Relaxed structures from a DFT study of H on As's site in In3AlAs4 (P-43m)

They can include metastable forms and reference structures, such as a clean host or a free molecule. Learned potentials proposed many of the starting structures, and made any amorphous part.

A periodic cell (Al12As47HIn36, charge +2), relaxed in r2SCAN+rVV10:
96
Lattice="5.9727 11.9455 5.9727 5.9727 5.9727 -11.9455 -5.9727 11.9455 -5.9727" pbc="T T T"
As 1.363 16.463 -13.395
In 2.986 14.92 -11.944
Al 0.003 17.927 -11.927
In 2.975 20.892 -11.89
As 4.507 10.505 -10.586
As 1.409 13.367 -10.532
As -1.447 16.481 -10.543
As 4.531 16.491 -10.528
As 1.413 19.336 -10.501
As 4.541 22.463 -10.514
In 2.963 11.951 -8.961
In -0.006 14.942 -8.979
In 5.957 14.938 -8.963
In 2.982 17.909 -8.955
In 5.962 20.894 -8.964
In 2.969 23.885 -8.966
In 5.925 26.844 -9.018
In 5.719 9.206 -8.724
As 4.509 7.344 -7.421
As 1.403 10.508 -7.419
As 7.454 10.549 -7.373
As -1.45 13.313 -7.437
As 4.539 13.363 -7.418
As 1.414 16.481 -7.406
As 7.387 16.487 -7.411
As 4.532 19.342 -7.409
As 1.415 22.455 -7.414
As 7.387 22.461 -7.413
As 4.531 25.316 -7.415
In -2.759 15.17 -6.225
In 2.967 8.97 -5.976
Al -5.941 11.989 -5.955
Al 0.018 11.954 -5.971
Al 5.965 11.97 -5.957
In 2.989 14.931 -5.993
In 8.955 14.943 -5.992
Al 0.015 17.938 -5.985
Al 5.952 17.906 -5.989
In 2.973 20.899 -5.992
In 8.913 20.855 -6.021
Al 5.954 23.882 -5.994
H -4.979 12.962 -5.011
As 1.413 7.394 -4.563
As -1.45 10.49 -4.611
As 4.543 10.511 -4.56
As 1.444 13.363 -4.561
As 7.407 13.386 -4.55
As 4.533 16.482 -4.559
As 10.521 16.507 -4.578
As 7.365 19.342 -4.559
As 4.531 22.46 -4.566
As -1.403 16.519 -4.495
As 1.422 19.354 -4.544
In 2.984 5.977 -3.009
In 0.001 8.946 -2.989
In 5.954 8.958 -2.985
In 2.993 11.937 -2.993
In 0.056 14.921 -3.001
In 5.956 14.928 -3.001
In 2.981 17.912 -3.007
In 8.914 17.884 -3.044
In -0.019 20.91 -2.999
In 5.941 20.9 -3.007
In 2.932 23.854 -3.036
In -2.743 11.701 -2.744
As 1.357 4.532 -1.466
As -1.445 7.389 -1.445
As 4.528 7.39 -1.436
As 1.419 10.518 -1.444
As -1.39 13.425 -1.392
As 4.538 13.37 -1.443
As 1.433 16.49 -1.434
As 7.384 16.488 -1.445
As 4.531 19.342 -1.444
As -1.428 19.352 -1.429
As 1.398 22.471 -1.435
Al 0.002 5.998 0.003
In 2.983 8.965 -0.019
Al 0.027 11.933 0.025
Al 5.958 11.933 -0.023
In 2.983 14.921 -0.014
In 8.94 14.927 -0.032
Al -0.014 17.899 -0.016
Al 5.955 17.909 -0.022
In 2.929 20.869 -0.05
As 1.415 7.423 1.414
As 4.535 10.514 1.411
As 1.436 13.376 1.435
As 7.386 13.369 1.392
As 4.534 16.49 1.41
As 1.413 19.322 1.413
In 5.923 14.884 2.937
In 2.975 6.034 2.973
In 2.982 11.923 2.98
In 2.972 17.9 2.97
As 4.539 13.351 4.537

A periodic cell (Al12As47HIn36), relaxed in r2SCAN+rVV10:
96
Lattice="5.9727 11.9455 5.9727 5.9727 5.9727 -11.9455 -5.9727 11.9455 -5.9727" pbc="T T T"
In 2.977 11.952 -14.922
In 0.008 14.985 -14.925
As 1.521 16.679 -13.585
As 4.547 25.307 -13.36
In 2.976 15.016 -12.066
Al 0.051 17.88 -11.989
Al -0.028 11.974 -11.922
In 3.021 20.881 -11.949
Al 5.987 23.896 -11.921
H 6.216 7.13 -10.795
As 4.556 10.453 -10.584
As 1.45 13.42 -10.552
As -1.4 16.475 -10.525
As 4.532 16.486 -10.541
As 1.432 19.333 -10.534
As 7.36 19.355 -10.547
As 4.54 22.47 -10.515
As 7.396 25.342 -10.497
In 5.954 8.894 -9.014
In 3.001 11.927 -8.999
In 5.947 14.901 -8.994
In 2.984 17.91 -8.966
In 8.883 17.88 -9.028
In 0.012 20.877 -8.954
In 5.955 20.905 -8.953
In 2.988 23.896 -8.954
In -3.016 11.967 -8.895
In -0.011 14.92 -8.913
As 4.557 7.322 -7.456
As 7.427 10.452 -7.456
As 10.395 19.339 -7.494
As 1.465 10.488 -7.411
As 4.542 13.341 -7.417
As 1.444 16.488 -7.382
As 7.358 16.462 -7.426
As 4.527 19.346 -7.395
As 1.433 22.455 -7.395
As 7.356 22.492 -7.394
As 4.543 25.351 -7.404
As -1.445 13.369 -7.325
In 2.975 2.983 -5.956
In 3.005 8.9 -5.977
Al 0.026 11.907 -5.98
Al 5.952 11.871 -6.011
In 2.991 14.903 -5.965
In 8.877 14.86 -6.005
Al 5.952 17.9 -5.983
In 8.894 20.883 -6.019
Al -0.01 5.974 -5.937
In -3.009 9.015 -5.941
Al 0.035 17.919 -5.934
Al 11.673 17.963 -5.928
In 2.989 20.912 -5.945
In -2.98 14.61 -5.508
As 7.351 13.309 -4.557
As 1.458 7.342 -4.483
As 4.544 10.471 -4.549
As -1.45 10.576 -4.521
As 1.426 13.364 -4.532
As 10.393 16.398 -4.549
As -1.364 16.469 -4.517
As 4.535 16.482 -4.539
As 7.36 19.341 -4.548
As 1.43 19.384 -4.484
As 4.521 22.492 -4.505
In -3.011 12.412 -3.319
In -0.015 8.967 -2.988
In 2.988 11.928 -2.996
In 5.954 14.907 -2.99
In -2.942 17.899 -3.002
In 3.012 17.941 -2.962
In 8.89 17.87 -3.006
In 5.955 20.909 -2.976
In 0.034 2.98 -2.917
In 3 5.848 -2.885
In 0.073 14.965 -2.918
In 0.001 20.96 -2.909
As -1.405 7.372 -1.421
As 4.567 7.364 -1.414
As 1.445 10.494 -1.426
As 4.541 13.349 -1.42
As -1.4 13.375 -1.444
As 1.494 16.516 -1.369
As 7.36 16.472 -1.405
As 4.539 19.381 -1.382
As 1.359 22.576 -1.304
As 1.535 4.326 -1.223
Al 0.057 5.913 -0.019
In 3 8.924 -0.002
Al -0.006 11.928 -0.027
Al 5.975 11.932 0.012
In 3.029 14.922 0.042
As 1.439 7.369 1.429
As 4.543 10.497 1.429
As 7.392 13.369 1.447
As 4.573 16.483 1.488

A periodic cell (Al12As47HIn36, charge -2), relaxed in r2SCAN+rVV10:
96
Lattice="5.9727 11.9455 5.9727 5.9727 5.9727 -11.9455 -5.9727 11.9455 -5.9727" pbc="T T T"
In 0.048 15.017 -14.912
As 1.529 16.687 -13.54
In 2.958 14.993 -12.072
Al -0.005 17.862 -11.976
In 3.04 8.963 -11.914
Al 0.033 11.964 -11.943
In -2.976 14.93 -11.927
In 3.013 20.952 -11.941
As 1.535 13.349 -10.551
As 4.528 16.48 -10.554
As 1.425 19.345 -10.552
As -1.412 16.467 -10.483
As 4.571 22.494 -10.485
As 4.739 10.296 -10.414
In 0.021 8.957 -8.951
In 3.09 11.827 -8.999
In -2.972 11.942 -8.964
In 0.055 14.878 -8.988
In 5.947 14.902 -8.993
In 2.978 17.916 -8.99
In -0.002 20.883 -8.974
In 2.986 5.972 -8.949
In 6.31 8.541 -8.912
In 5.994 20.915 -8.942
In 3.003 23.924 -8.941
As 1.464 10.491 -7.385
As 7.375 10.515 -7.386
As -1.372 13.345 -7.443
As 4.539 13.352 -7.405
As 1.433 16.484 -7.414
As 7.372 16.468 -7.428
As 4.544 19.338 -7.418
As 1.43 22.461 -7.411
As 7.433 22.462 -7.378
As 4.582 25.356 -7.401
As 4.504 7.369 -7.344
Al -0.026 11.891 -5.983
Al 5.983 11.94 -5.966
In 2.971 14.911 -5.976
In 8.947 14.926 -5.981
Al 0.012 17.913 -5.965
Al 5.971 17.91 -5.982
In 3.009 20.918 -5.98
Al 0.008 5.99 -5.942
In 2.964 8.907 -5.919
In -2.963 9.041 -5.929
In -2.933 14.517 -5.633
H -5.249 13.014 -5.294
As -1.408 16.491 -4.571
As 10.496 16.491 -4.568
As 7.402 19.339 -4.555
As 1.451 19.356 -4.557
As 4.572 22.467 -4.555
As 4.536 10.514 -4.54
As -1.592 10.715 -4.451
As 1.395 13.372 -4.547
As 7.392 13.384 -4.527
As 4.536 16.489 -4.545
As 1.397 7.38 -4.442
In -3.32 12.736 -3.323
In -2.97 5.994 -2.973
In -0.125 9.02 -3.016
In 2.959 11.944 -2.995
In 5.967 14.944 -2.968
In 0.008 14.98 -2.959
In -2.973 17.869 -2.975
In 3.007 17.951 -2.971
In -0.008 20.892 -3.005
In 0.036 2.99 -2.932
In 2.945 5.855 -2.883
As -1.473 13.405 -1.474
As 1.41 22.454 -1.461
As -1.387 7.36 -1.389
As 4.542 7.377 -1.434
As 1.393 10.508 -1.446
As 4.531 13.366 -1.429
As 1.465 16.52 -1.401
As 7.395 16.494 -1.405
As -1.426 19.339 -1.427
As 4.55 19.382 -1.393
As 1.534 4.323 -1.233
Al -0.063 11.957 -0.064
Al 0.033 5.846 0.032
In 2.954 8.928 -0.027
Al 5.967 11.938 -0.003
In 3.009 14.943 0.023
Al 0.025 17.946 0.023
As 1.431 7.359 1.43
As 4.519 10.495 1.397
As 1.366 13.386 1.363
As 7.394 13.367 1.429
As 1.445 19.384 1.444
As 4.573 16.49 1.46
In 2.896 11.925 2.894
As 4.425 13.36 4.422
Al 5.844 11.939 5.83

A periodic cell (Al12As47HIn36, charge -1, atomic moments summing to 0.6 μB), relaxed in r2SCAN+rVV10:
96
Lattice="5.9727 11.9455 5.9727 5.9727 5.9727 -11.9455 -5.9727 11.9455 -5.9727" pbc="T T T"
H 0.522 18.975 -17.056
In 2.982 11.965 -14.915
In 0.009 15.004 -14.929
In 2.998 23.872 -14.918
As 1.492 16.685 -13.553
As 4.542 25.322 -13.367
As 4.565 13.351 -13.347
In 2.955 15.016 -12.066
Al -0.003 17.889 -11.979
Al 5.921 17.93 -11.992
In 3.001 8.96 -11.928
Al 5.99 11.858 -11.92
Al 0 11.975 -11.933
In 3.014 20.946 -11.93
Al 5.984 23.92 -11.92
As 7.334 19.37 -10.569
As 4.687 10.343 -10.454
As 7.397 13.345 -10.514
As 1.491 13.385 -10.547
As -1.424 16.482 -10.499
As 4.519 16.495 -10.547
As 1.42 19.352 -10.546
As 4.559 22.498 -10.483
As 7.404 25.356 -10.497
In 6.283 8.66 -8.985
In 3.054 11.869 -8.998
In 0.014 14.907 -8.956
In 5.935 14.91 -8.994
In 2.971 17.928 -8.98
In 8.857 17.896 -9.048
In -0.006 20.888 -8.967
In -0.004 8.965 -8.949
In -3.004 11.951 -8.942
In 5.978 20.922 -8.936
In 2.985 23.922 -8.943
As 10.376 19.334 -7.516
As 4.544 7.373 -7.418
As 1.448 10.503 -7.395
As 7.396 10.515 -7.391
As -1.425 13.36 -7.39
As 4.529 13.358 -7.407
As 1.428 16.493 -7.403
As 7.352 16.474 -7.429
As 4.529 19.351 -7.407
As 1.419 22.466 -7.405
As 7.404 22.479 -7.369
As 4.556 25.361 -7.398
Al 11.737 17.908 -6.062
In 2.976 2.992 -5.955
In 2.986 8.916 -5.964
Al -0.016 11.913 -5.972
Al 5.957 11.926 -5.975
In 2.973 14.921 -5.97
In 8.895 14.897 -5.996
Al 0.006 17.918 -5.961
Al 5.956 17.918 -5.98
In 2.988 20.922 -5.968
Al -0.011 5.994 -5.94
In -2.996 9.039 -5.934
In -2.971 14.627 -5.622
As 10.428 16.446 -4.569
As 1.408 7.392 -4.471
As 4.528 10.504 -4.542
As -1.566 10.689 -4.474
As 1.402 13.381 -4.54
As 7.36 13.362 -4.531
As -1.403 16.493 -4.533
As 4.528 16.499 -4.54
As 7.38 19.348 -4.548
As 1.428 19.367 -4.536
As 4.542 22.481 -4.535
In -3.23 12.604 -3.289
In -0.095 9.023 -3.002
In 2.965 11.948 -2.994
In 5.955 14.944 -2.973
In 8.93 17.906 -2.988
In 2.996 17.956 -2.968
In -0.017 20.921 -2.981
In 0.011 2.979 -2.934
In 2.95 5.877 -2.894
In 0.029 14.977 -2.938
As -1.456 13.409 -1.454
As 4.537 7.382 -1.426
As 1.404 10.518 -1.436
As 4.527 13.372 -1.425
As 1.465 16.529 -1.388
As 7.375 16.5 -1.403
As 4.531 19.391 -1.386
As 1.377 22.496 -1.413
As 1.498 4.352 -1.25
In 2.959 8.937 -0.017
Al 5.959 11.943 0.001
In 3.005 14.944 0.029
As 4.516 10.505 1.406
As 7.383 13.374 1.435
As 4.562 16.497 1.47

A periodic cell (Al12As47HIn36, charge +1, atomic moments summing to 0.5 μB), relaxed in r2SCAN+rVV10:
96
Lattice="5.9727 11.9455 5.9727 5.9727 5.9727 -11.9455 -5.9727 11.9455 -5.9727" pbc="T T T"
H 0.857 18.88 -17.009
As 1.458 16.598 -13.51
In 2.979 14.984 -12.023
Al 0.032 17.908 -11.964
In 3.019 20.89 -11.91
As 4.53 10.486 -10.578
As 1.424 13.409 -10.552
As -1.427 16.487 -10.539
As 4.536 16.488 -10.543
As 1.427 19.34 -10.524
As 4.558 22.471 -10.509
In 2.975 11.958 -8.989
In 5.958 14.922 -8.986
In 2.986 17.908 -8.971
In -0.001 20.895 -8.964
In 5.975 20.897 -8.961
In 2.991 23.894 -8.96
In 5.967 26.894 -8.983
In -0.028 14.933 -8.948
In 5.801 9.16 -8.758
As 4.528 7.343 -7.431
As 1.446 10.497 -7.422
As 7.474 10.551 -7.37
As -1.458 13.329 -7.388
As 4.545 13.357 -7.422
As 1.432 16.473 -7.41
As 7.383 16.474 -7.428
As 4.537 19.338 -7.415
As 1.43 22.456 -7.412
As 7.396 22.466 -7.404
As 4.554 25.332 -7.413
Al 0.001 5.967 -5.969
In 2.975 8.932 -5.958
Al 0.021 11.923 -5.993
Al 5.966 11.953 -5.964
In 2.99 14.914 -5.983
In 8.935 14.913 -6.002
Al 0.022 17.914 -5.99
Al 5.957 17.896 -5.997
Al 11.884 17.903 -6.009
In 2.985 20.898 -5.986
In 8.92 20.853 -6.013
Al 5.967 23.894 -5.981
In -2.934 14.804 -5.782
As -1.459 10.535 -4.587
As 4.546 10.5 -4.559
As 1.428 13.364 -4.556
As 4.541 16.477 -4.558
As 10.485 16.465 -4.576
As 7.365 19.334 -4.56
As 4.54 22.463 -4.556
As 1.422 7.37 -4.505
As 7.398 13.37 -4.544
As -1.379 16.496 -4.509
As 1.435 19.34 -4.548
In -2.937 12.145 -3.114
In -0.033 8.971 -2.986
In 2.991 11.942 -3.004
In 5.965 14.929 -2.991
In 0.074 14.957 -2.963
In 3.006 17.923 -2.997
In 8.918 17.882 -3.038
In -2.956 17.951 -3.012
In -0.01 20.896 -3.007
In 5.958 20.903 -2.997
In 2.958 23.866 -3.004
In 2.985 5.902 -2.935
As 1.43 10.513 -1.45
As -1.427 7.377 -1.431
As 4.547 7.381 -1.435
As -1.384 13.418 -1.423
As 4.546 13.362 -1.44
As 1.478 16.508 -1.404
As 7.394 16.484 -1.429
As -1.417 19.345 -1.428
As 4.552 19.348 -1.425
As 1.397 22.455 -1.443
As 1.461 4.41 -1.323
Al 0.035 5.952 -0.011
In 2.988 8.95 -0.026
Al 0.01 11.928 -0.012
Al 5.973 11.935 -0.013
In 3.015 14.921 0.01
In 8.955 14.921 -0.01
Al 0.011 17.914 -0.001
In 2.959 20.897 -0.029
As 1.431 7.398 1.414
As 4.54 10.505 1.403
As 1.418 13.376 1.407
As 7.395 13.368 1.416
As 4.567 16.483 1.444
As 1.428 19.347 1.429
In 2.958 11.917 2.945
In 5.976 14.908 2.999
In 2.985 17.908 2.975
As 4.502 13.347 4.498

A periodic cell (Al6As23HIn18, charge +2), relaxed in r2SCAN+rVV10:
48
Lattice="-5.9727 -5.9727 5.9727 -5.9727 5.9727 5.9727 -5.9727 0 -11.9455" pbc="T T T"
As -7.441 1.392 -7.418
In -8.699 -2.726 -6.233
Al -5.933 0.069 -5.97
In -9.021 2.992 -6.007
Al -11.984 -5.906 -5.919
H -11.074 -4.933 -4.932
As -7.342 -1.379 -4.515
As -10.523 1.44 -4.543
As -4.518 1.45 -4.539
In -2.986 -0.015 -2.985
In -8.942 0.055 -3.01
In -11.964 3.008 -3.042
In -12.198 -2.728 -2.749
As -13.369 1.392 -1.465
As -7.388 1.454 -1.452
As -10.447 -1.382 -1.409
As -4.539 -1.406 -1.416
As -10.555 4.553 -1.445
In -8.939 -2.981 0.032
Al -5.984 0.017 -0.002
Al -11.907 0.059 0.019
In -8.928 2.991 -0.006
As -13.357 -1.443 1.35
As -7.394 -1.415 1.431
As -1.465 -1.423 1.415
As -10.476 1.455 1.436
As -4.587 1.458 1.445
As -7.403 4.566 1.419
In -3.045 -0.019 2.935
In -11.909 -2.975 2.982
In -6.019 -3.014 2.979
In -8.943 -0.007 2.993
In -11.876 3.004 2.984
In -5.997 3.026 3.007
In -14.66 -0.247 3.211
As -7.431 -4.546 4.538
As -10.519 -1.405 4.545
As -4.613 -1.432 4.548
As -7.403 1.438 4.541
As -13.331 1.489 4.556
In -9.006 -3.02 5.941
Al -11.924 0.012 5.994
Al -5.99 0.04 5.988
In -8.963 2.982 5.955
As -7.446 -1.421 7.353
As -10.524 1.46 7.398
In -9.028 -0.005 8.941
As -10.56 -1.378 10.548

A periodic cell (Al12As47HIn36, charge +2), relaxed in r2SCAN+rVV10:
96
Lattice="5.9727 11.9455 5.9727 5.9727 5.9727 -11.9455 -5.9727 11.9455 -5.9727" pbc="T T T"
H 0.918 18.947 -16.898
As 1.366 16.467 -13.397
Al 5.98 6.024 -11.892
In 2.992 14.921 -11.947
Al 0.007 17.928 -11.925
In 2.98 20.894 -11.896
As 4.505 10.51 -10.58
As 1.407 13.376 -10.537
As -1.45 16.49 -10.539
As 4.533 16.495 -10.533
As 1.417 19.343 -10.508
As 4.539 22.466 -10.51
As 7.385 25.304 -10.53
In 2.962 11.963 -8.962
In 0 14.95 -8.98
In 5.957 14.933 -8.968
In 2.989 17.917 -8.96
In 8.952 17.899 -8.962
In 5.967 20.897 -8.959
In 2.971 23.894 -8.964
In 8.947 23.889 -8.966
In 5.924 26.846 -9.011
In 5.738 9.187 -8.747
As 4.521 7.345 -7.423
As 1.408 10.515 -7.427
As 7.457 10.544 -7.388
As -1.437 13.325 -7.427
As 4.547 13.359 -7.418
As 1.422 16.49 -7.412
As 7.383 16.486 -7.416
As 4.539 19.344 -7.406
As 10.509 19.322 -7.399
As 1.417 22.458 -7.42
As 7.389 22.473 -7.41
As 4.534 25.321 -7.405
In -2.742 15.181 -6.216
In 2.968 8.966 -5.986
Al 0.027 11.954 -5.968
Al 5.968 11.957 -5.959
In 2.995 14.93 -6.001
In 8.95 14.936 -5.992
Al 0.029 17.945 -5.98
Al 5.953 17.902 -5.985
In 2.981 20.907 -5.994
In 8.914 20.86 -6.017
Al 5.951 23.881 -5.985
As 1.411 7.395 -4.573
As -1.444 10.494 -4.608
As 4.536 10.506 -4.565
As 1.451 13.37 -4.566
As 7.398 13.386 -4.555
As 4.526 16.486 -4.555
As 10.499 16.502 -4.563
As 7.36 19.35 -4.561
As 4.521 22.472 -4.55
As -1.391 16.529 -4.491
As 1.424 19.376 -4.539
In 2.985 5.989 -3.01
In 0.011 8.948 -2.987
In 5.954 8.956 -2.99
In 2.998 11.94 -2.997
In 0.065 14.92 -3.001
In 5.952 14.928 -2.998
In 2.982 17.924 -3.004
In 8.906 17.895 -3.035
In -0.012 20.928 -2.977
In 5.939 20.9 -3.003
In 2.929 23.874 -3.021
In -2.729 11.698 -2.733
As 1.372 4.532 -1.465
As -1.431 7.395 -1.439
As 4.538 7.387 -1.435
As 1.426 10.522 -1.448
As -1.377 13.428 -1.388
As 4.541 13.368 -1.438
As 1.44 16.494 -1.436
As 7.382 16.492 -1.444
As 4.535 19.349 -1.432
As -1.418 19.353 -1.421
As 1.401 22.501 -1.411
Al 0.008 5.992 0.004
In 2.99 8.96 -0.022
Al 0.036 11.933 0.026
Al 5.96 11.928 -0.018
In 2.989 14.921 -0.009
In 8.938 14.929 -0.025
Al -0.007 17.897 -0.008
Al 5.948 17.901 -0.015
In 2.929 20.877 -0.044
As 1.419 7.423 1.408
As 4.532 10.515 1.416
As 1.437 13.38 1.434
As 7.381 13.376 1.393
As 4.529 16.493 1.429
In 2.983 6.042 2.974
In 5.925 14.88 2.953

A periodic cell (Al6As23HIn18, charge +2), relaxed in r2SCAN+rVV10:
48
Lattice="-5.9727 -5.9727 5.9727 -5.9727 5.9727 5.9727 -5.9727 0 -11.9455" pbc="T T T"
As -7.446 1.374 -7.435
In -8.645 -2.706 -6.269
Al -5.918 0.066 -5.992
In -8.992 3.012 -6.037
Al -12.067 -5.831 -5.845
H -11.41 -4.683 -4.702
As -10.475 1.412 -4.586
As -4.483 1.446 -4.569
As -7.31 -1.38 -4.527
In -12.094 -3.051 -3.07
In -11.922 2.974 -3.084
In -8.949 0.005 -3.003
In -2.991 -0.031 -2.992
In -5.948 2.958 -3.026
As -10.509 -1.525 -1.561
As -13.329 1.386 -1.492
As -7.394 1.43 -1.463
As -10.544 4.544 -1.474
As -4.556 -1.427 -1.438
As -16.559 -1.304 -1.312
Al -11.871 -0.021 -0.069
In -8.945 -2.954 -0.021
Al -5.974 0.02 0.001
In -8.917 2.998 -0.021
As -13.333 -1.451 1.329
As -7.381 -1.435 1.414
As -1.478 -1.425 1.448
As -10.454 1.395 1.371
As -7.388 4.565 1.417
As -4.582 1.472 1.464
In -6.009 -3.071 2.933
In -11.856 2.952 2.929
In -8.924 -0.019 2.98
In -3.083 -0.043 2.977
In -5.99 3.055 3.041
In -14.609 -0.262 3.223
As -7.458 -4.532 4.533
As -10.544 -1.414 4.497
As -7.395 1.432 4.541
As -4.644 -1.495 4.554
As -13.301 1.491 4.56
In -9.036 -2.991 5.924
In -8.956 2.997 5.936
Al -11.904 0.003 5.983
Al -5.99 0.016 5.987
As -7.454 -1.442 7.346
As -10.467 1.422 7.388
In -8.998 -0.041 8.977

A periodic cell (Al12As47HIn36), relaxed in r2SCAN+rVV10:
96
Lattice="5.9727 11.9455 5.9727 5.9727 5.9727 -11.9455 -5.9727 11.9455 -5.9727" pbc="T T T"
In 2.979 11.973 -14.919
In 0.013 14.99 -14.92
As 1.516 16.703 -13.597
In 2.971 15.041 -12.083
Al 0.057 17.896 -11.99
In 3.037 20.879 -11.975
Al -0.029 11.977 -11.925
H 6.223 7.173 -10.788
As 4.538 10.479 -10.585
As 1.424 13.453 -10.559
As 4.544 16.499 -10.562
As -1.409 16.495 -10.535
As 1.444 19.351 -10.548
As 4.54 22.475 -10.527
As 7.391 25.352 -10.505
In 5.899 8.937 -8.985
In 2.986 11.969 -9.007
In 5.957 14.911 -9.009
In 3.006 17.927 -8.985
In 0.017 20.885 -8.968
In 5.965 20.91 -8.966
In 2.995 23.909 -8.963
In -3.014 11.982 -8.892
In -0.02 14.954 -8.921
As 7.437 10.463 -7.478
As 10.407 19.348 -7.479
As 4.55 7.331 -7.447
As 1.47 10.501 -7.432
As 4.559 13.352 -7.429
As 1.462 16.508 -7.404
As 7.369 16.47 -7.436
As 4.545 19.353 -7.399
As 1.44 22.466 -7.41
As 7.357 22.505 -7.404
As 4.545 25.359 -7.399
As -1.431 13.38 -7.333
In 2.973 2.989 -5.954
In 2.993 8.914 -5.974
Al 0.035 11.907 -5.993
Al 5.967 11.876 -6.025
In 3 14.912 -5.987
In 8.897 14.871 -6.014
Al 0.039 17.924 -5.952
Al 5.959 17.898 -5.986
In 2.996 20.919 -5.96
In 8.888 20.891 -6.02
Al -0.019 5.97 -5.937
In -3.005 9.02 -5.943
Al 11.684 17.989 -5.898
In -2.967 14.592 -5.508
As 4.548 10.482 -4.561
As 7.36 13.321 -4.576
As 1.433 13.378 -4.556
As 7.357 19.348 -4.553
As 1.455 7.344 -4.498
As -1.448 10.586 -4.527
As 10.396 16.413 -4.543
As -1.37 16.48 -4.535
As 4.533 16.488 -4.545
As 1.429 19.397 -4.501
As 4.514 22.5 -4.506
In -3.007 12.431 -3.341
In -0.017 8.973 -3
In 2.999 11.944 -3.012
In 5.96 14.907 -3.002
In -2.932 17.917 -3.024
In 8.882 17.877 -3.001
In 3.013 17.957 -2.975
In 5.952 20.914 -2.979
In 0.031 2.99 -2.916
In 2.995 5.861 -2.888
In 0.072 14.969 -2.937
In 0.014 20.976 -2.909
As 1.457 10.502 -1.451
As -1.385 13.368 -1.457
As -1.401 7.39 -1.416
As 4.577 7.375 -1.428
As 4.552 13.355 -1.428
As 1.497 16.524 -1.393
As 7.356 16.476 -1.412
As -1.412 19.342 -1.424
As 4.542 19.386 -1.384
As 1.367 22.599 -1.294
As 1.553 4.328 -1.225
Al 0.06 5.915 -0.028
In 3.01 8.935 -0.017
Al 0.021 11.934 -0.039
Al 5.98 11.932 0.008
In 3.029 14.929 0.026
Al 0.021 17.924 0.014
As 1.442 7.383 1.406
As 4.544 10.505 1.43
As 1.402 13.389 1.392
As 7.385 13.377 1.444
As 4.557 16.489 1.491
In 2.925 11.923 2.926

A periodic cell (Al6As23HIn18), relaxed in r2SCAN+rVV10:
48
Lattice="-5.9727 -5.9727 5.9727 -5.9727 5.9727 5.9727 -5.9727 0 -11.9455" pbc="T T T"
In -8.929 -0.048 -8.898
As -7.33 1.458 -7.444
As -10.487 -1.521 -7.29
Al -5.971 0.019 -5.986
In -8.92 3.026 -5.973
Al -11.923 -0.036 -5.914
In -8.895 -3.014 -5.79
H -11.065 -5.187 -5.222
As -13.193 -1.592 -4.467
As -7.343 -1.4 -4.455
As -10.491 1.443 -4.527
As -4.609 1.515 -4.534
In -11.524 -3.176 -3.001
In -14.848 -0.111 -2.974
In -3.062 0.026 -3.022
In -11.934 3.026 -2.967
In -8.951 0.036 -2.936
As -10.489 4.703 -1.539
As -4.517 -1.436 -1.407
As -13.389 1.425 -1.385
As -7.378 1.468 -1.413
As -10.461 -1.405 -1.346
In -8.962 3.079 -0.073
Al -11.962 0.001 0.044
Al -5.953 -0.005 0.007
In -8.884 -2.982 0.055
As -10.482 1.476 1.403
As -7.423 4.555 1.446
As -7.336 -1.431 1.485
As -13.547 -1.227 1.501
As -4.513 1.384 1.456
In -15.22 0.565 2.811
In -5.926 -3.042 3.019
In -12.03 -2.856 2.994
In -8.949 0.008 2.985
In -6 2.926 2.952
In -11.904 2.953 3.052
As -7.446 -4.573 4.497
As -4.553 4.463 4.48
As -10.482 -1.43 4.574
As -13.364 1.41 4.574
As -7.381 1.386 4.577
Al -6.049 5.86 5.854
In -8.911 -3.013 6.008
Al -11.933 -0.016 5.999
In -8.965 2.936 5.986
As -10.458 1.364 7.441
As -7.436 4.502 7.4

A periodic cell (Al6As23HIn18, charge -1, atomic moments summing to 0.5 μB), relaxed in r2SCAN+rVV10:
48
Lattice="-5.9727 -5.9727 5.9727 -5.9727 5.9727 5.9727 -5.9727 0 -11.9455" pbc="T T T"
In -8.977 -0.073 -8.843
As -7.411 1.455 -7.381
As -10.443 -1.584 -7.196
Al -5.971 0.024 -5.991
Al -11.928 -0.057 -5.913
In -8.959 3.03 -5.942
In -8.906 -3.211 -5.624
H -11.074 -5.444 -5.003
As -7.348 -1.392 -4.504
As -10.521 1.447 -4.516
As -4.6 1.517 -4.528
As -13.245 -1.563 -4.449
In -14.871 -0.06 -2.968
In -8.945 0.023 -2.961
In -3.047 0.043 -2.994
In -11.933 3.043 -2.953
In -11.65 -3.175 -2.932
In -5.973 -2.977 -2.921
As -10.477 4.786 -1.614
As -10.471 -1.395 -1.352
As -4.534 -1.42 -1.394
As -13.369 1.452 -1.415
As -7.402 1.48 -1.41
In -9.019 3.113 -0.112
In -8.89 -2.982 0.035
Al -11.976 0.004 0.019
Al -5.973 0.014 0.023
As -10.521 1.505 1.393
As -7.454 4.554 1.435
As -1.542 -1.513 1.457
As -7.352 -1.43 1.494
As -13.556 -1.223 1.491
As -4.525 1.385 1.478
In -15.313 0.718 2.579
In -12.05 -2.855 2.973
In -8.981 0.03 2.962
In -6.019 2.941 2.957
In -5.923 -3.003 3.071
As -13.432 1.4 4.503
As -4.571 4.478 4.484
As -7.42 -4.569 4.562
As -10.509 -1.419 4.568
As -7.398 1.379 4.575
Al -6.088 5.782 5.922
In -8.938 -2.994 6.023
Al -11.996 0.003 5.964
In -9.015 2.905 5.988
As -10.534 1.365 7.443
